Relaxed structures from a DFT study of the 180° domain wall on (10-10) in wurtzite Al0.833Sc0.083Ga0.083N

They can include metastable forms and reference structures, such as a clean host or a free molecule. Learned potentials proposed many of the starting structures, and made any amorphous part.

The alloy with the wall at one place (Al90Ga9N108Sc9), relaxed in r2SCAN+rVV10:
216
Lattice="10.0307 0 -0.0149 0 9.4363 -0.0014 -0.0371 1.5708 24.5822" pbc="T T T"
N 2.749 2.152 0.882
Al 9.674 2.264 0.944
N 7.731 5.42 0.913
Al 9.664 5.419 0.943
N 2.749 5.531 0.874
N 7.772 8.518 0.922
Al 9.691 8.557 0.943
Al 4.653 2.212 0.968
N 7.751 2.298 0.959
Al 4.656 5.474 0.97
Al 4.654 8.545 0.984
N 2.726 8.556 0.973
N 0.227 0.695 1.834
Al 2.131 0.686 1.806
Ga 7.156 0.676 1.813
N 0.139 3.844 1.833
Sc 2.205 3.843 1.843
N 5.191 3.842 1.83
Al 7.135 3.865 1.797
N 0.229 6.984 1.834
Al 2.129 6.991 1.803
Al 7.16 6.977 1.8
N 5.221 0.673 1.862
N 5.275 7 1.86
Al 9.651 0.706 3.626
N 2.766 0.825 3.582
Al 9.635 3.84 3.627
N 7.735 3.893 3.597
N 2.783 6.843 3.572
Al 4.671 6.95 3.648
N 7.731 6.97 3.609
Al 9.636 6.976 3.618
Al 4.65 0.718 3.657
N 7.755 0.659 3.67
Al 4.663 3.849 3.696
N 2.79 3.84 3.82
N 0.233 2.274 4.538
Ga 7.151 2.294 4.531
N 0.222 5.402 4.523
Al 7.164 5.425 4.545
Al 7.14 8.518 4.527
N 0.143 8.563 4.508
Al 2.141 2.284 4.586
N 5.204 2.271 4.579
Al 2.139 5.396 4.582
N 5.271 5.413 4.576
Sc 2.212 8.549 4.556
N 5.184 8.552 4.566
Al 9.719 2.304 6.343
N 7.85 2.382 6.318
Al 9.676 5.408 6.314
N 7.771 5.453 6.344
N 7.764 8.427 6.296
Al 9.656 8.534 6.295
N 2.683 2.254 6.409
Al 4.595 2.276 6.379
N 2.742 5.426 6.378
Al 4.639 5.416 6.368
Al 4.649 8.558 6.41
N 2.771 8.573 6.532
N 0.291 6.984 7.117
N 5.177 0.717 7.25
N 0.163 0.679 7.287
Al 2.114 0.697 7.336
Sc 7.245 0.703 7.297
N 5.185 3.844 7.279
N 0.243 3.867 7.284
Al 2.147 3.863 7.28
Ga 7.15 3.881 7.284
Al 2.169 6.975 7.286
N 5.223 6.974 7.285
Al 7.126 6.959 7.268
N 2.672 0.718 9.143
Ga 4.629 0.715 9.117
Al 9.692 0.72 9.141
Al 9.681 3.833 9.087
N 2.746 3.858 9.069
Al 4.643 3.852 9.098
N 7.771 3.859 9.145
N 2.698 6.969 9.104
Al 4.642 6.976 9.102
N 7.64 6.988 9.096
Sc 9.722 7.003 9.067
N 7.802 0.697 9.28
N 0.235 2.284 9.995
Al 2.13 2.324 9.979
N 5.283 2.32 10.015
Al 7.175 2.292 10.039
Al 2.171 5.39 10.024
N 5.218 5.409 10.016
Al 7.124 5.418 10.019
N 5.243 8.531 10.019
Al 2.158 8.552 10.015
Al 7.14 8.551 10.043
N 0.284 5.319 10.055
N 0.281 8.674 10.113
N 2.798 2.43 11.715
Al 4.666 2.331 11.806
N 7.763 2.318 11.831
Al 9.664 2.264 11.789
N 2.758 5.421 11.833
Al 4.646 5.417 11.841
N 7.759 5.425 11.826
Al 9.662 5.415 11.801
N 2.789 8.412 11.761
Al 4.652 8.512 11.814
N 7.756 8.514 11.837
Al 9.661 8.584 11.87
N 0.234 3.84 12.585
Al 2.149 3.874 12.668
N 5.268 3.861 12.712
Al 7.177 3.862 12.708
N 0.211 6.982 12.718
Al 2.143 6.954 12.7
N 5.244 6.977 12.702
Al 7.159 6.975 12.717
N 5.083 10.138 12.702
Ga 7.165 10.14 12.704
Sc 2.292 10.153 12.706
N 0.15 10.16 12.768
Sc 0.167 3.824 14.617
N 2.296 3.818 14.552
Al 5.32 3.836 14.601
N 7.304 3.798 14.602
Al 0.316 7.028 14.624
N 2.244 6.995 14.604
Al 5.296 7.004 14.594
N 7.211 7.034 14.6
Al 5.273 10.123 14.6
N 7.18 10.121 14.642
Al 0.294 10.111 14.658
N 2.208 10.146 14.738
Al 2.827 5.39 15.433
N 4.739 5.425 15.449
Al 7.793 2.217 15.53
Al 2.819 2.283 15.516
N 4.726 2.26 15.465
Ga 7.811 5.453 15.506
Al 2.809 8.566 15.502
N 4.704 8.56 15.488
Al 7.83 8.567 15.477
N 9.719 8.556 15.482
N 9.663 2.12 15.598
N 9.732 5.564 15.558
N 2.172 5.299 17.203
N 2.196 2.258 17.319
Al 5.306 2.252 17.269
N 7.206 2.265 17.334
Al 0.299 5.412 17.331
Al 5.317 5.421 17.262
N 7.211 5.37 17.35
Al 0.28 8.589 17.312
Al 5.339 8.577 17.288
N 7.242 8.602 17.283
N 2.164 8.661 17.259
Al 0.296 2.225 17.359
N 4.658 3.834 18.027
Al 2.774 3.816 18.159
Al 7.851 3.819 18.216
N 9.75 3.83 18.199
Sc 2.744 6.975 18.238
N 4.832 7.006 18.183
Ga 7.84 6.995 18.224
N 9.838 6.997 18.244
Al 2.8 10.146 18.201
N 4.719 10.134 18.208
Al 7.818 10.138 18.226
N 9.714 10.118 18.248
Al 0.293 3.832 20.038
Sc 5.261 3.823 19.983
N 7.35 3.835 20.038
N 2.225 3.87 19.999
Al 5.334 7.027 20.01
N 2.186 10.074 19.997
Al 5.317 10.093 20.029
N 7.226 10.122 20.028
Al 0.28 7.007 20.103
N 7.242 6.988 20.083
Al 0.285 10.109 20.053
N 2.144 7.013 20.202
N 4.615 5.534 20.848
Ga 2.786 2.226 20.938
Al 7.85 2.245 20.929
N 9.757 2.254 20.936
Al 7.889 5.413 20.925
N 9.782 5.404 20.945
N 4.722 8.558 20.941
Al 7.817 8.569 20.948
N 4.724 2.131 21.013
Al 2.748 5.433 20.961
Al 2.809 8.574 20.973
N 9.707 8.57 20.961
N 7.211 2.209 22.722
N 7.32 5.454 22.712
N 7.213 8.564 22.747
N 2.168 2.232 22.779
Al 5.311 2.188 22.8
Al 0.291 2.251 22.775
Al 0.315 5.411 22.792
N 2.245 5.398 22.795
Sc 5.258 5.425 22.781
Al 0.295 8.569 22.777
N 2.186 8.596 22.756
Al 5.313 8.594 22.77
Al 2.781 3.777 23.621
Ga 7.804 3.824 23.601
N 9.799 3.828 23.644
Al 2.782 7.04 23.612
Al 7.829 7.008 23.612
N 9.757 6.994 23.634
Al 7.814 10.111 23.624
N 9.73 10.128 23.633
N 4.697 3.692 23.687
N 4.694 7.123 23.699
Al 2.781 10.126 23.66
N 4.707 10.107 23.684

The alloy with the wall at one place (Al90Ga9N108Sc9), relaxed in r2SCAN+rVV10:
216
Lattice="10.0307 0 0 0 9.4363 0 0.081 1.5694 24.5805" pbc="T T T"
N 2.754 2.296 0.945
Al 4.675 2.296 0.931
Al 4.697 5.41 0.941
N 2.658 8.543 0.925
N 7.729 8.521 0.918
Al 4.654 8.552 0.936
N 7.788 2.31 0.95
Al 9.709 2.308 0.973
N 7.808 5.422 0.994
Al 9.725 5.397 1
Sc 9.851 8.554 0.959
N 2.801 5.422 1.077
Al 2.195 0.723 1.82
N 5.214 0.711 1.775
Ga 7.168 0.696 1.81
N 5.301 3.846 1.81
Al 2.168 3.857 1.843
Al 7.19 3.852 1.825
N 5.268 6.981 1.798
Al 7.176 6.988 1.829
N 0.319 0.849 1.931
N 0.273 3.844 1.859
Al 2.202 6.961 1.906
N 0.331 6.849 1.96
N 2.821 0.564 3.578
Al 4.7 0.674 3.589
Al 4.697 3.889 3.615
N 7.783 3.886 3.628
N 2.814 3.957 3.599
Al 4.698 6.973 3.611
N 7.802 6.972 3.642
N 7.803 0.679 3.662
Al 9.692 0.733 3.691
Al 9.689 3.853 3.675
N 2.795 6.997 3.699
Al 9.7 6.953 3.704
N 5.362 8.547 4.365
N 5.167 2.285 4.522
Al 2.142 8.543 4.533
Al 7.232 8.543 4.518
N 0.175 2.292 4.606
Sc 2.253 2.262 4.576
Ga 7.173 2.284 4.559
N 0.273 5.401 4.603
Al 2.181 5.434 4.551
N 5.296 5.427 4.553
Al 7.198 5.425 4.554
N 0.235 8.563 4.561
N 2.805 5.368 6.345
Sc 4.747 8.523 6.322
N 2.676 8.608 6.345
Al 4.701 2.316 6.388
N 7.813 2.292 6.412
Al 9.694 2.289 6.421
Al 4.706 5.376 6.381
N 7.801 5.397 6.36
Al 9.69 5.397 6.398
N 7.767 8.547 6.367
Al 9.693 8.566 6.395
N 2.829 2.278 6.555
Al 7.252 0.715 7.239
N 5.367 0.796 7.16
Ga 2.173 6.967 7.231
N 0.249 0.704 7.285
Al 2.175 0.703 7.295
N 5.299 3.845 7.265
N 0.261 3.852 7.282
Al 2.189 3.861 7.294
Al 7.211 3.85 7.262
N 5.329 6.848 7.329
Al 7.242 6.949 7.269
N 0.169 6.98 7.277
N 7.377 0.734 9.117
Al 0.368 0.701 9.177
N 2.359 0.686 9.179
Sc 5.265 0.707 9.18
N 7.317 3.85 9.152
Al 0.358 3.857 9.173
N 2.271 3.884 9.158
Al 5.386 3.877 9.172
N 2.26 6.949 9.162
Al 5.404 6.915 9.2
N 7.329 6.942 9.159
Al 0.347 6.969 9.165
Al 2.859 2.337 10.016
Al 7.916 2.285 10.01
N 9.811 2.276 10.027
Al 2.885 5.411 10.044
Al 7.909 5.396 10.04
Al 2.863 8.487 10.022
Ga 7.917 8.56 10.021
N 9.862 8.558 10.034
N 4.739 2.424 10.133
N 4.778 5.396 10.071
N 9.801 5.411 10.061
N 4.747 8.395 10.119
Al 0.349 2.301 11.836
N 7.332 2.274 11.825
N 2.22 2.386 11.761
N 7.274 5.369 11.826
N 2.244 8.44 11.774
Al 0.374 8.53 11.841
Al 5.42 2.304 11.882
Al 0.394 5.407 11.859
N 2.301 5.411 11.865
Al 5.374 5.4 11.875
Al 5.399 8.521 11.887
N 7.297 8.588 11.871
Al 2.884 3.836 12.726
Al 7.896 3.836 12.737
N 9.79 3.852 12.743
Al 2.889 6.98 12.733
Ga 7.899 6.964 12.748
N 9.845 6.977 12.748
N 4.891 10.137 12.748
Al 7.912 10.15 12.74
N 4.799 3.841 12.798
N 4.803 6.967 12.793
Sc 2.809 10.138 12.759
N 9.864 10.128 12.754
N 2.241 3.693 14.489
Al 0.353 3.8 14.539
N 7.333 3.826 14.541
Al 0.378 7.02 14.547
N 2.262 7.122 14.502
N 7.314 10.182 14.529
Al 5.422 3.833 14.583
N 7.302 6.945 14.598
Al 5.402 6.981 14.591
Al 0.368 10.13 14.602
Al 5.414 10.137 14.57
N 2.246 10.132 14.737
N 9.884 5.421 15.448
Al 2.894 2.253 15.506
N 4.808 2.265 15.484
Al 7.9 2.274 15.47
N 9.793 2.254 15.462
Sc 2.811 5.402 15.474
N 4.878 5.4 15.482
Al 7.926 5.376 15.454
Al 2.893 8.576 15.51
N 4.799 8.567 15.466
Ga 7.907 8.583 15.458
N 9.856 8.556 15.499
Al 0.399 2.269 17.245
N 7.289 5.302 17.218
N 7.221 8.667 17.248
N 2.311 2.295 17.307
Al 5.394 2.262 17.296
N 7.284 2.29 17.262
Al 0.39 5.416 17.286
Al 5.407 5.383 17.284
N 2.347 8.547 17.33
Al 0.442 8.559 17.3
Al 5.348 8.597 17.283
N 2.279 5.4 17.457
N 9.766 3.831 18.04
Al 2.937 3.824 18.238
N 4.839 3.832 18.215
Al 7.887 3.814 18.162
N 4.836 6.98 18.174
Sc 7.853 6.994 18.218
N 9.935 6.993 18.212
N 4.791 10.15 18.219
N 9.895 10.139 18.191
Al 2.891 10.153 18.205
Ga 7.927 10.17 18.207
Al 2.902 6.984 18.26
N 2.421 3.812 20.029
Al 5.423 3.831 20.031
N 7.372 3.847 20.022
Sc 0.344 3.857 20.001
Al 0.421 7.015 20.042
Al 0.403 10.123 20.019
Al 5.401 10.141 20.025
N 2.31 10.16 20
N 2.342 6.993 20.076
Ga 5.385 6.999 20.071
N 7.3 10.133 20.063
N 7.314 7.002 20.193
Al 2.941 2.259 20.937
N 4.849 2.265 20.946
Al 2.935 5.38 20.923
Al 2.903 8.61 20.904
N 9.825 8.565 20.892
N 9.784 2.168 20.97
Al 7.899 2.252 20.955
N 4.829 5.369 20.969
Al 7.904 5.427 20.986
N 9.782 5.547 21.009
N 4.792 8.618 20.964
Al 7.928 8.585 20.962
N 2.258 8.72 22.646
Al 0.41 2.265 22.733
N 2.312 2.273 22.741
N 2.264 5.264 22.666
Al 0.39 8.601 22.685
Al 5.42 2.272 22.767
N 7.311 2.28 22.768
Al 0.394 5.393 22.765
Al 5.427 5.408 22.777
N 7.326 5.368 22.78
Al 5.416 8.571 22.767
N 7.32 8.605 22.752
N 9.814 10.139 23.506
Al 2.909 3.813 23.617
N 4.834 3.84 23.626
Al 7.932 3.823 23.649
N 9.853 3.825 23.639
Sc 2.742 7 23.629
N 4.886 6.989 23.634
Ga 7.928 6.997 23.637
N 4.817 10.14 23.633
Al 2.897 10.164 23.601
Al 7.917 10.151 23.622
N 10.018 7.012 23.678

The alloy with the wall at one place (Al90Ga9N108Sc9), relaxed in r2SCAN+rVV10:
216
Lattice="10.0307 0 0 0 9.4363 0 0.081 1.5694 24.5805" pbc="T T T"
N 2.763 2.296 0.95
Al 4.683 2.296 0.937
Al 4.706 5.41 0.948
N 2.666 8.544 0.929
N 7.737 8.522 0.921
Al 4.661 8.552 0.941
N 7.796 2.31 0.953
Al 9.718 2.308 0.974
N 7.816 5.422 0.997
Al 9.733 5.397 1
Sc 9.86 8.553 0.96
N 2.81 5.422 1.082
Al 2.202 0.723 1.825
N 5.222 0.711 1.782
Ga 7.177 0.697 1.814
N 5.309 3.846 1.819
Al 2.178 3.857 1.849
Al 7.198 3.852 1.828
N 5.276 6.982 1.806
Al 7.185 6.988 1.833
N 0.326 0.849 1.932
N 0.282 3.844 1.86
Al 2.21 6.961 1.912
N 0.339 6.848 1.96
N 2.827 0.563 3.581
Al 4.704 0.673 3.594
Al 4.704 3.889 3.624
N 7.79 3.886 3.63
N 2.823 3.959 3.605
Al 4.704 6.974 3.619
N 7.808 6.973 3.645
N 7.808 0.679 3.666
Al 9.698 0.733 3.689
Al 9.696 3.854 3.671
N 2.803 6.998 3.705
Al 9.706 6.952 3.701
N 5.365 8.549 4.379
N 5.172 2.282 4.536
Al 2.153 8.543 4.546
Al 7.237 8.543 4.525
N 0.182 2.294 4.603
Sc 2.265 2.262 4.585
Ga 7.181 2.286 4.567
N 0.281 5.401 4.604
Al 2.193 5.435 4.563
N 5.306 5.428 4.562
Al 7.209 5.425 4.562
N 0.242 8.562 4.556
Sc 4.758 8.537 6.335
Al 4.712 2.31 6.399
N 7.808 2.302 6.416
Al 9.695 2.297 6.405
N 2.807 5.371 6.354
Al 4.716 5.381 6.382
N 7.806 5.397 6.365
Al 9.705 5.396 6.392
N 7.76 8.543 6.372
N 2.674 8.616 6.359
Al 9.693 8.56 6.376
N 2.825 2.267 6.561
N 5.399 0.801 7.218
N 0.216 0.704 7.286
Al 2.122 0.702 7.325
Al 7.261 0.719 7.269
N 5.307 3.849 7.302
N 0.288 3.85 7.309
Al 2.196 3.859 7.325
Al 7.207 3.856 7.297
Al 7.234 6.945 7.297
N 0.203 6.982 7.287
Ga 2.162 6.971 7.275
N 5.344 6.852 7.369
N 2.649 0.686 9.128
Sc 4.739 0.718 9.139
N 7.797 0.736 9.091
Al 9.72 0.7 9.114
N 2.793 3.872 9.106
Al 4.707 3.878 9.119
N 7.821 3.863 9.092
Al 9.72 3.858 9.111
Al 4.703 6.918 9.137
N 7.833 6.929 9.09
N 2.792 6.968 9.113
Al 9.719 6.971 9.112
N 0.251 2.282 10.014
Al 2.156 2.308 9.975
Al 7.247 2.314 10.006
N 0.299 5.415 10.007
Al 2.199 5.413 10.02
Al 7.194 5.4 10.002
N 0.247 8.549 10.009
Al 2.154 8.522 9.982
Ga 7.236 8.532 10.002
N 5.372 2.413 10.081
N 5.292 5.399 10.061
N 5.309 8.421 10.073
N 2.851 2.412 11.704
N 2.832 8.422 11.715
N 7.805 2.264 11.818
Al 9.708 2.255 11.838
Al 4.726 2.357 11.831
N 2.787 5.41 11.839
N 7.829 5.372 11.784
Al 9.715 5.41 11.808
Al 4.705 8.477 11.837
Al 9.726 8.575 11.839
Al 4.692 5.403 11.869
N 7.832 8.605 11.855
N 0.245 3.841 12.674
Al 2.169 3.842 12.651
Al 7.241 3.835 12.691
N 0.248 6.981 12.676
Al 2.178 6.979 12.658
Ga 7.247 6.97 12.692
N 0.266 10.135 12.73
Sc 2.397 10.139 12.728
N 5.179 10.133 12.694
Al 7.179 10.154 12.679
N 5.32 3.863 12.751
N 5.258 6.96 12.761
N 2.254 3.687 14.514
N 2.265 7.13 14.522
N 7.272 10.184 14.548
Al 0.344 3.795 14.565
Al 5.449 3.837 14.625
N 7.381 3.828 14.572
N 7.343 6.949 14.634
Al 0.358 7.024 14.566
Al 5.423 6.983 14.635
Al 0.396 10.131 14.622
Al 5.364 10.138 14.613
N 2.298 10.133 14.778
Sc 2.828 5.405 15.449
N 9.89 5.421 15.449
Ga 7.915 8.601 15.447
N 9.799 2.243 15.465
Al 2.91 2.263 15.518
N 4.811 2.279 15.497
Al 7.911 2.264 15.46
N 4.89 5.401 15.488
Al 7.953 5.377 15.458
Al 2.905 8.566 15.52
N 4.8 8.558 15.483
N 9.858 8.568 15.501
N 7.298 5.304 17.223
N 7.233 8.67 17.249
Al 0.41 2.267 17.252
N 2.32 2.298 17.318
Al 5.409 2.264 17.31
N 7.297 2.289 17.262
Al 0.409 5.416 17.288
Al 5.418 5.384 17.296
N 2.355 8.545 17.34
Al 0.453 8.561 17.306
Al 5.362 8.598 17.298
N 2.297 5.401 17.445
N 9.778 3.833 18.038
Al 2.946 3.828 18.24
N 4.85 3.833 18.222
Al 7.898 3.814 18.162
N 4.847 6.981 18.181
Sc 7.865 6.996 18.218
N 9.947 6.991 18.212
N 9.905 10.139 18.196
Al 2.898 10.154 18.209
N 4.801 10.152 18.225
Ga 7.936 10.171 18.211
Al 2.911 6.981 18.262
N 2.43 3.815 20.032
Al 5.435 3.832 20.038
N 7.384 3.846 20.025
Sc 0.353 3.858 20.002
Al 0.432 7.014 20.044
Al 0.414 10.123 20.024
Al 5.411 10.143 20.032
N 2.32 10.161 20.006
N 2.352 6.991 20.079
Ga 5.396 6.999 20.078
N 7.309 10.133 20.067
N 7.325 7.002 20.195
Al 2.95 2.261 20.94
Al 2.945 5.38 20.928
Al 2.913 8.609 20.908
N 9.835 8.565 20.894
N 9.794 2.169 20.973
N 4.858 2.266 20.951
Al 7.908 2.253 20.959
N 4.84 5.369 20.975
Al 7.915 5.427 20.988
N 9.792 5.547 21.011
N 4.801 8.618 20.97
Al 7.938 8.585 20.965
N 2.267 8.72 22.65
Al 0.42 2.266 22.736
N 2.321 2.274 22.745
N 2.274 5.265 22.671
Al 0.399 8.6 22.687
Al 5.429 2.272 22.772
N 7.32 2.28 22.771
Al 0.403 5.393 22.767
Al 5.437 5.409 22.783
N 7.336 5.368 22.782
Al 5.426 8.571 22.773
N 7.329 8.606 22.755
N 9.823 10.139 23.507
Al 2.919 3.813 23.622
N 4.843 3.84 23.632
N 9.862 3.826 23.641
Sc 2.753 7.001 23.634
N 4.897 6.99 23.641
Ga 7.936 6.997 23.64
N 4.826 10.14 23.638
Al 2.906 10.164 23.605
Al 7.925 10.151 23.625
Al 7.941 3.824 23.651
N 10.026 7.012 23.68

The alloy with the wall at one place (Al90Ga9N108Sc9), relaxed in r2SCAN+rVV10:
216
Lattice="10.0307 0 0 0 9.4363 0 0.081 1.5694 24.5805" pbc="T T T"
N 2.759 2.296 0.95
Al 4.679 2.296 0.936
Al 4.702 5.41 0.947
N 2.663 8.543 0.93
N 7.733 8.521 0.921
Al 4.658 8.551 0.941
N 7.792 2.31 0.954
Al 9.714 2.308 0.975
N 7.813 5.421 0.998
Al 9.73 5.397 1.001
Sc 9.856 8.553 0.961
N 2.806 5.422 1.081
Al 2.2 0.723 1.825
N 5.22 0.711 1.781
Ga 7.174 0.696 1.814
N 5.306 3.845 1.817
Al 2.175 3.857 1.849
Al 7.195 3.852 1.829
N 5.274 6.981 1.805
Al 7.182 6.987 1.834
N 0.324 0.848 1.933
N 0.28 3.844 1.86
Al 2.208 6.961 1.912
N 0.337 6.848 1.961
N 2.827 0.563 3.581
Al 4.703 0.673 3.593
Al 4.703 3.888 3.623
N 7.789 3.886 3.631
N 2.823 3.959 3.604
Al 4.703 6.973 3.618
N 7.808 6.972 3.645
N 7.808 0.678 3.667
Al 9.698 0.733 3.69
Al 9.695 3.853 3.672
N 2.802 6.997 3.704
Al 9.705 6.951 3.702
N 5.366 8.548 4.376
N 5.173 2.282 4.534
Al 2.153 8.542 4.545
Al 7.238 8.542 4.526
N 0.183 2.294 4.604
Sc 2.265 2.262 4.584
Ga 7.182 2.285 4.568
N 0.281 5.4 4.604
Al 2.193 5.435 4.563
N 5.306 5.428 4.561
Al 7.21 5.425 4.563
N 0.242 8.561 4.557
Sc 4.76 8.536 6.332
Al 4.715 2.309 6.396
N 7.811 2.301 6.417
Al 9.697 2.297 6.407
N 2.81 5.371 6.354
Al 4.719 5.38 6.381
N 7.808 5.397 6.366
Al 9.708 5.395 6.393
N 7.763 8.541 6.373
N 2.675 8.615 6.358
Al 9.695 8.559 6.377
N 2.828 2.267 6.559
N 5.404 0.801 7.212
N 0.217 0.703 7.288
Al 2.123 0.701 7.322
Al 7.266 0.718 7.272
N 5.311 3.848 7.299
N 0.292 3.851 7.311
Al 2.2 3.859 7.326
Al 7.211 3.855 7.299
Al 7.238 6.944 7.299
N 0.206 6.98 7.289
Ga 2.166 6.971 7.276
N 5.347 6.852 7.366
N 2.649 0.685 9.12
Sc 4.739 0.719 9.128
N 7.802 0.735 9.095
Al 9.723 0.699 9.118
N 2.799 3.872 9.107
Al 4.713 3.875 9.115
N 7.826 3.861 9.094
Al 9.724 3.859 9.112
Al 4.709 6.92 9.134
N 7.837 6.929 9.091
N 2.798 6.966 9.114
Al 9.722 6.968 9.114
N 0.258 2.285 10.016
Al 2.165 2.306 9.974
Al 7.251 2.312 10.013
N 0.305 5.414 10.018
Al 2.207 5.412 10.025
N 5.306 5.398 10.05
Al 7.212 5.398 10.011
N 0.253 8.543 10.011
Al 2.162 8.523 9.982
Ga 7.239 8.53 10.01
N 5.375 2.408 10.076
N 5.309 8.426 10.066
N 2.852 2.387 11.705
N 2.831 8.442 11.719
Al 4.74 2.333 11.826
N 7.805 2.272 11.823
Al 9.708 2.273 11.831
N 2.794 5.411 11.837
Al 4.707 5.4 11.843
N 7.845 5.37 11.795
Al 9.744 5.409 11.825
Al 4.715 8.502 11.83
Al 9.72 8.555 11.831
N 7.827 8.591 11.86
N 0.289 3.837 12.729
Al 2.197 3.835 12.682
Al 7.237 3.837 12.718
N 5.344 3.86 12.748
N 0.283 6.985 12.729
Al 2.192 6.984 12.689
N 5.284 6.962 12.745
Ga 7.227 6.963 12.724
N 0.219 10.132 12.723
Sc 2.295 10.138 12.731
N 5.244 10.133 12.725
Al 7.199 10.152 12.715
N 2.855 3.67 14.433
N 2.83 7.143 14.446
Al 4.729 3.781 14.517
N 7.82 3.84 14.527
Al 4.703 7.032 14.523
Al 9.721 10.129 14.546
N 7.825 10.181 14.506
Al 9.736 3.849 14.557
N 7.846 6.93 14.582
Al 9.756 6.978 14.563
Al 4.725 10.14 14.592
N 2.863 10.134 14.714
N 0.29 2.258 15.399
Al 2.219 2.25 15.443
N 5.333 2.267 15.433
Al 7.244 2.279 15.422
N 0.302 5.415 15.423
Sc 2.429 5.402 15.432
N 5.154 5.409 15.412
Al 7.166 5.373 15.392
N 0.29 8.566 15.437
N 5.259 8.557 15.427
Ga 7.236 8.578 15.389
Al 2.23 8.579 15.457
N 7.218 5.289 17.241
Al 0.376 2.272 17.284
N 2.304 2.293 17.331
Al 5.403 2.261 17.331
N 7.311 2.282 17.309
Al 0.417 5.416 17.302
Al 5.333 5.383 17.319
Al 0.42 8.561 17.337
Al 5.354 8.59 17.319
N 7.256 8.655 17.305
N 2.34 8.55 17.35
N 2.328 5.4 17.486
N 9.756 3.847 18.034
Al 2.934 3.81 18.245
N 4.822 3.817 18.225
Al 7.885 3.822 18.154
N 4.817 6.988 18.185
Sc 7.862 6.963 18.206
N 9.938 6.982 18.216
N 4.792 10.148 18.219
N 9.889 10.142 18.206
Al 2.896 10.153 18.191
Ga 7.939 10.167 18.226
Al 2.9 6.996 18.266
N 2.413 3.81 20.038
Al 5.428 3.83 20.04
N 7.376 3.85 20.025
Sc 0.34 3.86 20.004
Al 0.413 10.124 20.031
Al 5.404 10.142 20.035
N 2.318 10.16 20
Al 0.423 7.014 20.052
N 2.339 6.996 20.085
Ga 5.39 6.999 20.079
N 7.299 10.134 20.077
N 7.318 7 20.189
Al 2.94 2.258 20.941
Al 2.933 5.38 20.925
Al 2.905 8.611 20.908
N 9.827 8.566 20.895
N 9.788 2.171 20.974
N 4.85 2.266 20.951
Al 7.9 2.254 20.96
N 4.83 5.368 20.971
Al 7.905 5.428 20.99
N 9.784 5.547 21.015
N 4.794 8.617 20.969
Al 7.928 8.584 20.963
Al 0.414 2.267 22.737
N 2.315 2.273 22.747
N 2.268 5.265 22.672
Al 0.393 8.601 22.688
N 2.261 8.722 22.651
Al 5.423 2.272 22.772
N 7.313 2.281 22.773
Al 0.398 5.393 22.77
Al 5.429 5.408 22.781
N 7.328 5.369 22.784
Al 5.421 8.571 22.772
N 7.323 8.604 22.755
N 9.816 10.14 23.508
Al 2.913 3.813 23.622
N 4.837 3.84 23.631
N 9.856 3.826 23.642
Sc 2.748 7.002 23.633
N 4.891 6.99 23.639
Ga 7.93 6.997 23.642
N 4.821 10.14 23.638
Al 2.901 10.164 23.607
Al 7.919 10.15 23.624
Al 7.935 3.824 23.653
N 10.021 7.013 23.681
